Relaxed surfaces of In7Te10 (R32)

Miller indices refer to the conventional cell with roughly a = 14.9 Å, c = 18.9 Å. A slab's termination, or an adsorbate's site, needn't be the most stable one. Unless it was free, the lattice is the bulk crystal's, which may come from another functional.

A (11-20) slab (28 In and 40 Te atoms), relaxed in r2SCAN+rVV10 with the first 30 atoms held:
68
Lattice="10.498 0 0 0.5621 15.0333 0 0 0 28.8113" pbc="T T F"
Te 3.641 1.183 11.633
Te 7.419 13.851 11.633
In 2.802 3.77 11.678
In 8.258 11.263 11.678
Te 4.734 5.804 12.047
Te 6.326 9.229 12.047
In 9.805 1.998 12.618
In 1.255 13.035 12.618
Te 7.044 2.439 12.785
In 9.967 6.413 12.785
In 1.093 8.62 12.785
Te 4.016 12.594 12.785
Te 0.842 4.116 13.642
Te 10.218 10.917 13.642
Te 0 0 14.318
Te 7.761 6.749 14.493
Te 3.299 8.285 14.493
In 6.918 4.122 15.022
In 4.142 10.911 15.022
Te 5.249 0 15.09
Te 4.32 4.545 15.68
Te 6.74 10.488 15.68
Te 8.876 2.756 16.492
Te 2.184 12.277 16.492
In 7.111 0.6 16.98
In 8.936 6.981 17.02
In 2.124 8.053 17.02
In 3.949 14.433 16.98
Te 0.873 5.517 17.139
Te 10.187 9.516 17.139
Te 2.768 0.67 7.059
Te 8.292 14.363 7.059
Te 5.53 7.517 7.659
Te 6.647 3.129 8.298
Te 4.413 11.904 8.298
In 4.057 2.523 8.553
In 7.003 12.51 8.553
Te 2.086 4.594 9.024
Te 8.974 10.44 9.024
In 1.822 0.353 9.612
In 3.731 6.803 9.572
In 7.329 8.23 9.572
In 9.238 14.681 9.612
Te 10.028 2.082 9.84
Te 1.032 12.951 9.84
Te 9.009 6.011 10.161
Te 2.051 9.023 10.161
In 6.789 4.365 10.719
In 4.271 10.669 10.719
Te 1.983 1.796 17.397
Te 9.077 13.238 17.397
In 4.2 3.48 18.234
In 6.86 11.554 18.234
Te 7.08 6.369 18.947
Te 3.98 8.664 18.947
In 7.968 3.79 19.016
In 3.092 11.243 19.016
Te 6.111 1.683 19.416
Te 4.949 13.35 19.416
In 0.448 1.31 19.632
In 10.612 13.723 19.632
In 1.222 5.625 19.97
In 9.838 9.408 19.97
Te 3.748 4.781 20.59
Te 7.312 10.253 20.59
Te 9.988 3.479 20.996
Te 1.072 11.554 20.996
Te 0.281 7.517 21.684

A (10-10) slab (42 In and 60 Te atoms), relaxed in r2SCAN+rVV10 with the first 58 atoms held:
102
Lattice="14.6463 0 0 0 18.6635 0 0 0 30.2691" pbc="T T F"
Te 9.888 14.849 11.398
Te 11.751 0 11.693
In 5.087 17.465 12.005
In 3.128 4.698 12.05
In 3.088 13.966 12.073
Te 3.616 7.481 12.195
In 9.393 17.465 12.294
In 0.167 11.243 12.649
Te 2.969 11.183 12.569
Te 13.79 8.628 12.668
Te 8.476 3.111 12.902
Te 5.615 14.849 12.882
Te 1.152 15.553 13.139
Te 12.938 3.814 13.159
In 7.49 7.42 13.393
Te 6.466 10.035 13.374
Te 10.292 7.481 13.472
In 2.069 1.199 13.747
Te 10.94 11.183 13.846
In 12.41 1.199 14.036
In 10.411 4.698 13.968
In 10.451 13.966 13.991
Te 4.428 0 14.348
Te 2.565 3.814 14.643
Te 8.061 17.404 14.761
In 8.43 1.524 15.112
In 0 4.851 15.135
Te 5.79 6.221 15.135
In 0 7.591 15.135
Te 0 12.525 15.135
Te 12.342 15.553 15.135
Te 0 18.581 15.135
In 8.43 10.919 15.157
Te 8.061 13.702 15.508
Te 2.565 8.628 15.626
Te 4.428 12.442 15.921
In 12.41 11.243 16.233
In 10.411 7.745 16.301
In 10.451 17.14 16.278
Te 10.94 1.259 16.423
In 2.069 11.243 16.522
Te 10.292 4.962 16.797
Te 6.466 2.407 16.896
In 7.49 5.022 16.877
Te 12.938 8.628 17.11
Te 1.152 15.553 17.13
Te 8.476 9.332 17.367
Te 5.615 16.257 17.387
In 0.167 1.199 17.621
Te 13.79 3.814 17.602
Te 2.969 1.259 17.701
In 9.393 13.641 17.975
Te 3.616 4.962 18.074
In 3.128 7.745 18.219
In 3.088 17.14 18.196
In 5.087 13.641 18.264
Te 11.751 12.442 18.576
Te 9.888 16.257 18.871
Te 2.336 2.231 7.072
Te 4.349 6.569 7.29
In 3.1 4.478 8.429
Te 0.952 9.319 8.622
Te 5.266 10.363 8.709
Te 13.81 16.561 8.979
Te 2.593 13.801 9.256
In 3.073 1.357 9.546
Te 3.595 17.283 9.636
In 5.041 7.671 9.674
In 2.725 11.053 9.723
Te 0.866 4.96 10.285
In 14.599 14.343 10.306
Te 4.943 3.282 10.518
Te 7.774 7.595 10.47
In 7.218 10.503 10.726
Te 7.338 18.473 10.73
In 1.107 7.697 10.809
Te 13.035 12.237 10.835
In 1.013 17.324 10.874
Te 0.772 1.418 11.285
In 7.53 13.337 11.336
In 7.53 17.769 18.934
Te 0.772 11.024 18.984
Te 13.035 0.205 19.434
In 1.013 13.782 19.395
In 7.218 1.939 19.544
In 1.107 4.745 19.46
Te 7.338 12.632 19.539
Te 7.774 4.847 19.799
Te 4.943 9.161 19.751
Te 0.866 7.482 19.984
In 14.599 16.763 19.964
In 2.725 1.39 20.546
In 5.041 4.771 20.595
Te 3.595 13.822 20.633
In 3.073 11.085 20.723
Te 2.593 17.305 21.013
Te 13.81 14.545 21.29
Te 5.266 2.08 21.56
Te 0.952 3.123 21.647
In 3.1 7.965 21.84
Te 4.349 5.873 22.979
Te 2.336 10.211 23.197

A (11-20) slab (42 In and 60 Te atoms), relaxed in r2SCAN+rVV10 with the first 42 atoms held:
102
Lattice="10.498 0 0 0.5621 15.0333 0 0 0 36.1345" pbc="T T F"
Te 0.842 4.116 13.642
Te 10.218 10.917 13.642
Te 0 0 14.318
Te 7.761 6.749 14.493
Te 3.299 8.285 14.493
In 6.918 4.122 15.022
In 4.142 10.911 15.022
Te 5.249 0 15.09
Te 4.32 4.545 15.68
Te 6.74 10.488 15.68
Te 8.876 2.756 16.492
Te 2.184 12.277 16.492
In 7.111 0.6 16.98
In 8.936 6.981 17.02
In 2.124 8.053 17.02
In 3.949 14.433 16.98
Te 0.873 5.517 17.139
Te 10.187 9.516 17.139
Te 1.822 1.647 17.543
Te 9.238 13.386 17.543
In 4.094 3.223 18.039
In 6.966 11.81 18.039
In 7.977 3.746 19.001
Te 7.138 6.334 18.956
Te 3.922 8.699 18.956
In 3.083 11.287 19.001
Te 6.045 1.713 19.371
Te 5.015 13.321 19.371
In 0.974 5.519 19.941
In 10.086 9.515 19.941
In 0.812 1.104 20.108
Te 3.735 5.077 20.108
Te 7.325 9.956 20.108
In 10.248 13.93 20.108
Te 9.937 3.401 20.965
Te 1.123 11.633 20.965
Te 0.281 7.517 21.641
Te 3.018 0.768 21.816
Te 8.042 14.265 21.816
In 3.861 3.395 22.345
In 7.199 11.639 22.345
Te 5.53 7.517 22.413
Te 2.7 0.789 6.779
Te 8.36 14.244 6.779
Te 5.53 7.517 7.553
Te 6.638 3.198 8.09
Te 4.422 11.836 8.09
In 4.028 2.59 8.355
In 7.033 12.444 8.355
Te 2.041 4.692 8.842
Te 9.019 10.341 8.842
In 1.782 0.35 9.307
In 9.278 14.684 9.307
In 3.734 6.839 9.476
In 7.326 8.195 9.476
Te 10.011 2.083 9.763
Te 1.049 12.95 9.763
Te 9.001 5.989 10.135
Te 2.059 9.045 10.135
In 6.778 4.305 10.575
In 4.283 10.728 10.575
Te 3.734 1.326 11.103
Te 7.326 13.708 11.103
In 2.657 3.881 11.502
In 8.403 11.153 11.502
Te 4.748 5.771 11.919
Te 6.313 9.262 11.919
In 9.811 1.981 12.556
In 1.249 13.052 12.556
Te 7.048 2.466 12.716
Te 4.012 12.567 12.716
In 9.954 6.429 12.753
In 1.106 8.605 12.753
Te 6.408 2.968 23.221
Te 4.652 12.065 23.221
Te 1.89 4.776 23.873
Te 9.17 10.257 23.873
In 1.851 0.561 24.409
In 3.73 6.883 24.381
In 7.33 8.15 24.381
In 9.209 14.472 24.409
Te 9.867 1.991 24.617
Te 1.193 13.042 24.617
Te 8.746 5.739 24.783
Te 2.314 9.295 24.783
In 6.574 4.08 25.744
In 4.486 10.953 25.744
Te 3.689 1.156 26.353
In 2.788 3.732 26.393
In 8.272 11.301 26.393
Te 7.371 13.877 26.353
Te 4.626 5.853 26.864
Te 6.434 9.181 26.864
In 10.318 6.211 26.994
In 0.742 8.822 26.994
In 9.536 1.875 27.443
In 1.524 13.158 27.443
Te 7.023 2.748 28.079
Te 4.037 12.285 28.079
Te 0.778 4.055 28.382
Te 10.282 10.979 28.382
Te 0 0 29.161

A (12-32) slab (42 In and 60 Te atoms), relaxed in r2SCAN+rVV10 with the first 54 atoms held:
102
Lattice="15.0438 0 0 0.3922 18.0158 0 0 0 29.4473" pbc="T T F"
Te 6.596 14.986 11.434
Te 13.068 3.928 11.692
In 12.062 14.021 11.662
In 3.872 6.602 12.228
In 4.042 15.567 12.168
Te 9.236 4.893 12.345
Te 12.735 8.017 12.302
Te 15.24 10.882 12.344
Te 3.377 0.296 12.628
In 0.604 4.504 12.7
In 0.866 13.489 12.737
Te 7.522 1.246 12.793
Te 4.828 4.017 12.928
Te 10.733 12.001 12.893
Te 1.318 7.11 13.015
In 14.303 17.567 13.059
In 9.885 17.433 13.159
Te 5.977 7.982 13.52
In 4.378 11.708 13.614
Te 11.666 1.097 13.746
Te 13.722 14.906 13.749
In 10.896 6.583 13.854
In 7.048 5.395 14.013
In 7.31 14.445 14.003
In 1.133 0.448 14.312
In 5.551 0.311 14.406
Te 3.086 14.072 14.39
Te 7.034 11.712 14.527
Te 9.459 8.834 14.71
Te 9.89 15.214 14.873
Te 0.88 3.128 15.119
Te 2.701 9.999 15.069
In 3.536 3.991 15.417
Te 12.225 4.769 15.371
Te 14.118 9.032 15.699
In 4.54 8.068 15.927
Te 5.938 15.99 15.957
In 11.564 9.614 16.432
In 11.394 0.649 16.492
Te 5.213 2.063 16.566
Te 7.718 4.928 16.608
Te 2.107 16.955 16.609
Te 11.292 12.358 16.892
In 8.388 7.535 17.001
In 8.518 16.566 16.965
Te 0.392 13.309 17.057
Te 3.211 6.047 17.157
Te 12.742 16.079 17.192
Te 8.84 1.156 17.279
In 6.781 11.614 17.324
In 2.363 11.48 17.424
Te 13.499 2.029 17.785
In 11.9 5.754 17.878
Te 6.2 8.953 18.013
Te 13.77 2.949 7.103
Te 1.382 10.945 7.917
In 11.405 3.617 8.23
Te 10.706 6.292 8.267
Te 14.862 7.385 8.438
Te 12.06 9.927 8.563
Te 13.443 14.03 9.308
Te 9.65 1.921 9.396
In 1.796 5.947 9.523
Te 4.393 6.948 9.476
In 14.195 11.37 9.532
In 14.476 2.44 9.718
In 6.169 4.506 9.838
In 11.799 17.94 9.931
In 12.923 6.38 10.095
In 8.524 6.52 10.13
Te 14.521 17.662 10.139
In 2.395 11.668 10.321
Te 2.037 14.638 10.405
Te 2.03 3.271 10.451
Te 8.202 9.172 10.635
Te 10.129 15.94 10.765
In 10.873 9.909 11.039
Te 4.86 10.855 11.076
Te 4.537 13.123 18.055
In 3.232 0.744 18.229
In 14.93 17.487 18.203
In 14.826 8.341 18.291
In 9.021 12.825 18.382
Te 10.576 8.17 18.678
In 13.418 12.53 18.8
Te 2.31 3.132 19.248
Te 14.384 5.806 19.156
Te 2.397 9.251 19.185
Te 10.112 4.18 19.419
Te 8.807 15.368 19.525
In 11.604 15.991 19.799
Te 13.495 10.048 20.22
In 12.035 2.502 20.311
Te 3.558 16.955 20.462
In 0.987 11.071 20.763
In 0.463 2.078 20.89
Te 0.688 17.23 20.903
In 4.523 13.982 20.969
Te 12.663 13.827 21.089
Te 12.412 17.992 21.496
Te 1.826 13.249 21.984
Te 13.766 3.522 22.305

A (12-32) slab (42 In and 60 Te atoms), relaxed in r2SCAN+rVV10 with the first 54 atoms held:
102
Lattice="15.0438 0 0 0.3922 18.0158 0 0 0 29.4473" pbc="T T F"
Te 6.596 14.986 11.434
Te 13.068 3.928 11.692
In 12.062 14.021 11.662
In 3.872 6.602 12.228
In 4.042 15.567 12.168
Te 9.236 4.893 12.345
Te 12.735 8.017 12.302
Te 15.24 10.882 12.344
Te 3.377 0.296 12.628
In 0.604 4.504 12.7
In 0.866 13.489 12.737
Te 7.522 1.246 12.793
Te 4.828 4.017 12.928
Te 10.733 12.001 12.893
Te 1.318 7.11 13.015
In 14.303 17.567 13.059
In 9.885 17.433 13.159
Te 5.977 7.982 13.52
In 4.378 11.708 13.614
Te 11.666 1.097 13.746
Te 13.722 14.906 13.749
In 10.896 6.583 13.854
In 7.048 5.395 14.013
In 7.31 14.445 14.003
In 1.133 0.448 14.312
In 5.551 0.311 14.406
Te 3.086 14.072 14.39
Te 7.034 11.712 14.527
Te 9.459 8.834 14.71
Te 9.89 15.214 14.873
Te 0.88 3.128 15.119
Te 2.701 9.999 15.069
In 3.536 3.991 15.417
Te 12.225 4.769 15.371
Te 14.118 9.032 15.699
In 4.54 8.068 15.927
Te 5.938 15.99 15.957
In 11.564 9.614 16.432
In 11.394 0.649 16.492
Te 5.213 2.063 16.566
Te 7.718 4.928 16.608
Te 2.107 16.955 16.609
Te 11.292 12.358 16.892
In 8.388 7.535 17.001
In 8.518 16.566 16.965
Te 0.392 13.309 17.057
Te 3.211 6.047 17.157
Te 12.742 16.079 17.192
Te 8.84 1.156 17.279
In 6.781 11.614 17.324
In 2.363 11.48 17.424
Te 13.499 2.029 17.785
In 11.9 5.754 17.878
Te 6.2 8.953 18.013
Te 13.731 2.918 7.098
Te 1.378 10.908 7.935
In 11.375 3.632 8.219
Te 10.666 6.295 8.281
Te 14.821 7.32 8.396
Te 12.035 9.946 8.571
Te 13.451 14.014 9.309
Te 9.633 1.918 9.391
Te 4.38 6.96 9.481
In 14.192 11.349 9.542
In 1.78 5.989 9.563
In 14.474 2.459 9.708
In 6.109 4.454 9.767
In 11.798 17.955 9.924
In 12.883 6.378 10.092
In 8.402 6.47 10.101
Te 14.521 17.678 10.146
In 2.399 11.666 10.324
Te 2.031 14.638 10.406
Te 2.024 3.286 10.45
Te 8.197 9.146 10.655
Te 10.139 15.945 10.764
In 10.848 9.895 11.049
Te 4.868 10.862 11.077
Te 4.535 13.129 18.048
In 3.235 0.745 18.221
In 14.931 17.486 18.201
In 14.829 8.347 18.289
In 9.019 12.826 18.379
Te 10.575 8.169 18.682
In 13.418 12.524 18.796
Te 2.31 3.133 19.244
Te 14.391 5.813 19.163
Te 2.403 9.253 19.189
Te 10.113 4.177 19.427
Te 8.809 15.37 19.526
In 11.607 15.984 19.8
Te 13.497 10.045 20.229
In 12.028 2.478 20.302
Te 3.567 16.974 20.478
In 0.987 11.071 20.758
In 0.462 2.085 20.885
In 4.466 14 20.944
Te 0.687 17.237 20.904
Te 12.649 13.809 21.09
Te 12.418 17.978 21.506
Te 1.786 13.274 21.966
Te 13.752 3.528 22.288

A (11-23) slab (42 In and 60 Te atoms), relaxed in r2SCAN+rVV10 with the first 38 atoms held:
102
Lattice="10.498 0 0 -0.281 23.2198 0 0 0 28.3617" pbc="T T F"
In 9.124 5.224 11.709
Te 5.616 16.006 11.658
Te 9.094 13.938 11.911
Te 9.062 17.701 12.105
In 2.825 2.101 12.246
In 7.134 11.968 12.22
Te 4.687 0.118 12.29
Te 2.798 19.684 12.29
Te 3.891 4.723 12.524
Te 3.477 8.568 12.539
Te 9.655 22.608 12.539
In 3.251 11.227 13.027
Te 8.114 2.973 13.054
In 6.075 8.082 13.153
In 1 18.062 13.528
Te -0.001 6.778 13.605
Te 8.033 9.915 13.969
Te 5.202 12.976 14.025
Te 2.174 15.596 14.127
Te 1.059 2.337 14.444
In 5.842 3.952 14.384
In -0.031 13.871 14.362
In 7.812 18.409 14.542
Te 6.014 20.45 14.528
In 1.959 5.032 14.568
Te 0.979 11.269 14.678
In -0.15 21.646 14.98
Te 2.611 21.947 15.344
Te 6.2 6.51 15.469
Te 6.637 16.093 15.58
In 8.962 6.495 15.941
In 6.268 11.075 15.851
Te 10.247 18.995 15.889
In 3.018 1.388 16.212
Te 5.616 2.148 16.399
In 8.843 14.586 16.45
Te 9.094 0.081 16.653
Te 9.062 3.843 16.846
In 7.249 2.688 6.96
Te 1.978 10.811 7.032
Te 9.171 7.998 7.246
Te 9.26 5.203 7.265
Te 7.398 16.224 7.438
Te 3.638 22.467 7.44
Te 10.002 11.893 7.511
Te 5.493 14.27 7.671
Te 3.976 18.652 7.759
In 3.355 15.95 7.925
In 1.261 8.598 8.537
Te -0.197 20.216 8.525
In 3.578 1.568 8.807
Te 2.734 6.341 8.964
In 5.825 22.12 9.021
Te 8.298 0.56 9.15
Te 5.339 3.633 9.231
In 6.098 17.625 9.471
In 0.446 4.931 9.594
Te 1.106 16.129 9.562
In 8.16 8.942 9.747
Te 6.399 11.054 9.72
In 1.916 18.961 9.748
Te 1.113 2.083 9.937
In 0.081 12.208 10.228
Te 2.884 12.537 10.538
Te 6.875 6.677 10.836
Te 6.334 20.114 10.803
In 6.593 1.8 11.022
In 9.194 20.367 11.029
Te 0.102 9.473 11.051
In 2.994 15.19 11.486
Te 4.258 9.539 16.998
In 2.429 11.723 17.043
In 6.834 21.263 17.036
Te 2.734 5.781 17.168
Te 3.759 14.114 17.455
Te 7.945 12.226 17.762
In 2.813 20.788 17.927
Te 9.34 8.397 18.03
In 6.136 17.344 18.059
Te 0.077 15.823 18.186
Te 3.436 18.111 18.202
In 0.971 3.93 18.337
Te 7.872 19.383 18.848
Te 2.117 1.516 18.943
Te 5.094 22.448 18.922
In 10.011 23.03 19.184
In 1.136 7.212 19.324
Te 7.073 7.443 19.319
In 5.778 13.356 19.256
In 7.978 4.788 19.412
Te 1.134 11.122 19.425
In 3.74 10.082 19.875
Te 0.885 20.781 19.917
In 7.696 0.82 19.985
In 1.982 14.251 20.099
Te 6.437 15.817 20.373
Te 6.241 3.057 20.631
In 9.375 17.087 20.596
In 5.138 19.544 20.646
Te -0.013 5.01 20.754
Te 3.444 7.48 20.781
Te 5.456 11.583 21.323

A (01-12) slab (28 In and 40 Te atoms), relaxed in r2SCAN+rVV10 with the first 32 atoms held:
68
Lattice="10.498 0 0 0 14.6463 0 0 0 29.3495" pbc="T T F"
In 3.106 4.195 11.517
In 8.374 11.558 11.452
Te 7.199 9.031 11.684
In 9.405 7.323 12.02
Te 6.576 13.494 12.099
Te 8.395 4.758 12.564
Te 4.172 6.586 12.629
Te 0.311 11.677 12.916
In 0.412 14.479 12.914
Te 3.173 0 13.356
Te 1.34 3.707 13.673
Te 3.758 10.218 13.888
In 6.123 5.254 14.139
Te 0.28 8.18 14.317
In 6.356 9.56 14.311
In 2.24 6.216 14.663
In 7.415 13.539 14.687
Te 9.375 0.857 15.032
In 3.299 2.237 15.039
In 3.532 12.577 15.21
Te 5.897 2.895 15.462
Te 8.314 11.03 15.677
Te 6.482 7.323 15.994
Te 9.343 4.354 16.434
In 9.243 7.156 16.435
Te 5.483 13.909 16.721
Te 1.26 12.081 16.786
In 0.25 0 17.33
Te 3.079 6.171 17.25
Te 2.456 1.708 17.665
In 6.549 11.518 17.833
In 1.281 4.235 17.897
Te 6.16 10.262 6.768
Te 9.715 7.454 7.146
Te 6.991 0.953 7.745
In 4.297 3.475 7.797
Te 8.377 3.311 7.924
In 7.173 7.957 7.879
In 4.162 10.726 8.497
Te 9.331 11.871 8.843
Te 5.335 6.392 9.119
Te 1.567 4.606 9.258
Te 3.372 13.223 9.253
In 0.395 7.116 9.643
In 8.479 14.5 9.783
In 6.968 4.312 10.123
Te 2.517 9.111 10.063
In 1.306 11.673 10.231
Te 0.003 1.413 10.713
Te 5.029 2.369 10.767
Te 9.652 8.736 18.637
Te 4.625 9.692 18.582
In 8.349 4.35 19.118
In 2.687 11.635 19.227
Te 7.138 1.788 19.287
In 1.175 7.177 19.567
In 9.259 14.439 19.706
Te 6.283 5.9 20.096
Te 8.088 11.929 20.091
Te 4.32 13.715 20.231
Te 0.324 4.548 20.506
In 5.493 3.403 20.852
Te 1.278 10.634 21.426
In 2.482 0.634 21.471
Te 2.664 8.276 21.604
In 5.358 10.798 21.553
Te 10.437 0.131 22.204
Te 3.495 2.939 22.582

A (01-11) slab (42 In and 60 Te atoms), relaxed in r2SCAN+rVV10 with the first 47 atoms held:
102
Lattice="14.6463 0 0 -7.3232 22.5657 0 0 0 25.6284" pbc="T T F"
Te 6.586 18.938 10.667
Te 9.031 15.768 10.785
Te 0.857 0.604 10.962
In -3.088 14.583 10.957
Te -1.152 16.495 10.968
Te 0 20.121 11.02
Te 0 5.213 11.112
Te 1.533 12.667 11.066
Te 8.18 2.165 11.169
Te -1.152 8.84 11.163
In -3.088 10.751 11.174
Te 9.031 9.566 11.347
Te 3.707 3.38 11.423
Te 6.586 6.397 11.465
Te -4.428 19.747 11.716
In 7.323 13.8 11.836
In 6.216 21.436 11.941
Te 4.758 14.934 12.012
In -0.167 2.756 12.448
Te 11.677 2.661 12.48
In 2.237 20.563 12.648
In 5.254 17.601 12.741
Te 2.305 7.718 12.814
In 4.195 9.674 12.76
In 4.195 5.763 12.868
In -2.069 20.401 12.887
In -5.087 17.438 12.98
Te -2.969 12.775 13.148
In -0.167 12.68 13.18
Te 4.758 0.502 13.616
In -1.107 16.565 13.687
In 7.323 1.636 13.793
Te 2.895 18.255 13.912
Te 6.586 9.039 14.164
Te 3.707 12.057 14.205
Te 9.031 5.87 14.282
In 11.558 4.685 14.454
Te -1.152 6.596 14.465
Te 0 10.223 14.516
Te 8.18 13.271 14.459
Te 1.533 2.769 14.563
Te 7.323 17.881 14.609
In 11.558 0.853 14.671
Te 0.857 14.832 14.666
Te 6.171 21.507 14.66
Te 1.708 22.233 14.844
Te -0.738 19.064 14.962
Te 1.574 2.752 7.072
Te -0.919 5.968 7.071
Te 11.108 9.398 7.094
Te 7.219 8.139 7.248
Te 7.861 1.248 7.319
Te 6.141 3.444 7.517
Te 1.028 9.958 7.462
Te 3.76 6.129 7.667
In -1.216 8.507 8.199
Te 11.717 2.221 8.291
In 1.351 5.264 8.616
In -0.359 1.727 8.748
In 3.799 2.222 8.657
In 9.477 8.035 8.806
Te 2.287 17.399 8.823
Te -2.765 12.557 8.975
In 3.466 14.614 9.112
In 5.407 7.71 9.229
In 12.367 4.813 9.255
Te -3.118 22.192 9.286
In -0.177 11.27 9.505
In 6.901 0.062 9.703
In 3.937 19.191 9.771
Te 4.565 10.326 10.014
In 6.236 3.915 10.322
Te 10.049 5.762 10.295
In 7.098 11.343 10.597
Te 3.682 21.878 10.593
In 6.293 15.283 14.906
Te -3.631 16.082 15.002
In 7.209 4.024 15.076
Te 10.214 9.745 15.252
In 6.226 11.455 15.447
Te 4.688 5.037 15.564
In -3.39 18.775 15.841
In -0.215 4.168 16.111
In 2.243 10.521 16.181
In 5.295 7.757 16.433
In 3.511 0.806 16.46
Te 11.82 2.866 16.632
In -2.163 10.535 16.561
In 9.476 7.513 16.743
Te 4.311 15.84 16.697
Te -5.075 20.551 16.724
In -0.167 13.587 16.923
Te 2.715 8.117 17.283
Te -2.749 13.213 17.366
In -1.198 6.934 17.603
In 4.257 13.343 17.722
Te 6.139 11.434 18.179
Te 7.227 7.671 18.33
Te 11.005 6.014 18.422
Te 0.717 5.095 18.468
Te 1.759 12.31 18.454
Te -0.764 9.444 18.621

A (01-15) slab (42 In and 60 Te atoms), relaxed in r2SCAN+rVV10 with the first 36 atoms held:
102
Lattice="14.6463 0 0 7.3232 22.0366 0 0 0 24.9917" pbc="T T F"
Te 13.909 14.638 10.66
Te 13.909 5.098 10.842
Te 8.856 9.868 10.751
In 11.518 13.257 11.342
Te 15.503 21.424 11.326
In 12.577 2.749 11.596
In 6.216 1.348 11.67
In 2.237 2.471 11.678
Te 7.323 5.789 11.866
In 4.235 11.418 11.883
Te 6.171 16.717 11.978
In 14.646 10.255 12.065
Te 2.895 5.058 12.166
Te 12.081 18.586 12.161
Te 3.707 0.165 12.294
In 7.156 8.536 12.393
Te 4.354 8.63 12.428
Te 16.354 12.443 12.502
Te 9.628 14.803 12.541
Te 16.354 17.162 12.58
Te 19 20.976 12.654
In 7.156 21.07 12.69
Te 11.03 7.404 12.789
Te 10.218 2.511 12.916
Te 12.081 11.019 12.921
In 14.646 19.35 13.017
Te 6.171 12.888 13.105
Te 14.646 1.78 13.217
In 18.881 18.187 13.199
In 9.56 5.097 13.405
In 13.539 6.221 13.413
In 5.254 4.82 13.486
In 11.518 16.348 13.741
Te 15.503 8.181 13.756
Te 6.586 2.47 14.241
Te 8.856 19.737 14.332
In 12.532 5.073 7.22
Te 17.203 20.726 7.153
Te 6.473 17.109 7.334
Te 15.419 11.288 7.477
Te 12.136 20.937 7.797
Te 6.118 7.133 8.191
Te 14.638 17.886 8.172
Te 12.081 8.437 8.319
Te 10.253 17.192 8.365
In 13.592 12.921 8.457
Te 16.178 7.219 8.621
In 14.779 20.709 8.642
In 4.263 1.378 8.668
Te 10.877 12.427 8.701
Te 1.728 2.489 8.828
Te 11.888 2.114 8.896
Te 9.928 4.542 8.905
In 14.223 0.516 9.009
In 6.788 9.621 9.012
Te 4.338 11.024 9.062
Te 17.449 14.692 9.081
In 5.435 15.305 9.165
In 9.316 14.882 9.339
In 14.536 9.319 9.383
Te 7.189 13.218 9.379
Te 6.261 3.027 9.486
Te 18.286 19.793 9.506
In 3.889 8.12 9.573
In 6.289 18.491 9.662
In 12.574 17.045 9.828
In 16.865 17.289 9.767
In 11.471 6.476 10.121
Te 8.313 20.346 10.186
Te 13.95 14.991 14.379
In 4.16 1.082 14.942
Te 8.347 9.312 14.886
In 12.636 12.662 15.214
In 17.029 12.222 15.287
In 6.244 11.091 15.362
Te 7.409 16.296 15.433
Te 13.641 4.59 15.628
In 5.372 14.426 15.566
In 18.513 21.439 15.553
In 14.54 20.261 15.701
In 14.069 9.147 15.898
Te 3.808 9.965 15.978
Te 17.395 14.868 16.007
Te 19.015 18.552 16.025
In 6.816 7.149 16.062
In 6.796 19.982 16.059
Te 2.649 3.02 16.221
Te 8.931 5.047 16.229
Te 4.54 5.403 16.205
In 11.476 6.059 16.337
Te 10.832 17.014 16.396
Te 8.84 0.348 16.456
In 8.814 14.258 16.51
In 13.534 16.749 16.613
Te 12.082 21.174 16.77
Te 13.426 0.423 16.89
Te 14.734 11.634 16.867
Te 10.579 12.302 16.967
Te 11.803 8.597 17.253
Te 6.574 12.779 17.598
Te 15.438 18.286 17.6
In 5.277 2.336 17.883
